Relaxed structures from a DFT study of gaseous SH(OEt); name: ethoxohydridosulfur

They can include metastable forms and fragments. An ion may have rearranged or come apart. Learned potentials proposed many of the starting structures.

The neutral form of SH(OEt) (2 C, 6 H, 1 O and 1 S atoms, singlet), relaxed in ωB97X-D3(BJ):
10
pbc="F F F"
S -0.768 -2.189 -1.046
H -0.69 -1.71 -2.303
C 0.085 1.112 0.859
C 0.361 -0.099 -0.007
O -0.89 -0.761 -0.237
H 1.016 1.65 1.051
H -0.613 1.79 0.362
H -0.347 0.809 1.815
H 1.053 -0.794 0.479
H 0.793 0.193 -0.973

The cation of SH(OEt) (2 C, 6 H, 1 O and 1 S atoms, charge +1, doublet), relaxed in ωB97X-D3(BJ):
10
pbc="F F F"
S 1.554 -1.083 -1.239
H 2.596 -0.422 -1.795
C -1.156 0.575 0.134
C -0.002 -0.22 0.685
O 1.202 0.016 -0.198
H -1.464 0.21 -0.848
H -0.912 1.636 0.076
H -1.998 0.453 0.821
H 0.355 0.134 1.65
H -0.177 -1.298 0.713

The anion of SH(OEt) (2 C, 6 H, 1 O and 1 S atoms, charge -1, doublet), relaxed in ωB97X-D3(BJ):
10
pbc="F F F"
S -0.854 -2.36 0.273
H -0.24 -2.972 -0.744
C -0.154 1.074 0.657
C 0.45 0.278 -0.508
O -0.461 -0.504 -1.176
H 0.596 1.719 1.138
H -0.978 1.698 0.295
H -0.552 0.378 1.4
H 1.299 -0.314 -0.111
H 0.894 1.003 -1.224

The neutral form of S(OEt) (2 C, 5 H, 1 O and 1 S atoms, doublet), relaxed in ωB97X-D3(BJ):
9
pbc="F F F"
S 2.023 0.156 -1.462
C -0.407 -0.691 0.552
C -0.196 0.617 -0.181
O 1.214 0.918 -0.296
H -1.477 -0.882 0.665
H 0.035 -1.516 -0.01
H 0.047 -0.654 1.544
H -0.626 0.591 -1.185
H -0.613 1.461 0.371

The cation of S(OEt) (2 C, 5 H, 1 O and 1 S atoms, charge +1, triplet), relaxed in ωB97X-D3(BJ):
9
pbc="F F F"
S 2.256 0.129 -1.148
C -0.39 -0.702 0.526
C -0.318 0.605 -0.201
O 1.167 0.956 -0.513
H -1.444 -0.865 0.773
H -0.063 -1.54 -0.095
H 0.172 -0.676 1.461
H -0.781 0.62 -1.187
H -0.6 1.475 0.386

The anion of S(OEt) (2 C, 5 H, 1 O and 1 S atoms, charge -1, singlet), relaxed in ωB97X-D3(BJ):
9
pbc="F F F"
S -2.33 -0.236 1.698
C 0.694 0.019 -0.869
C -0.051 0.055 0.46
O -1.391 -0.25 0.232
H 0.616 -0.974 -1.322
H 0.265 0.745 -1.566
H 1.755 0.256 -0.726
H 0.045 1.051 0.925
H 0.395 -0.665 1.168
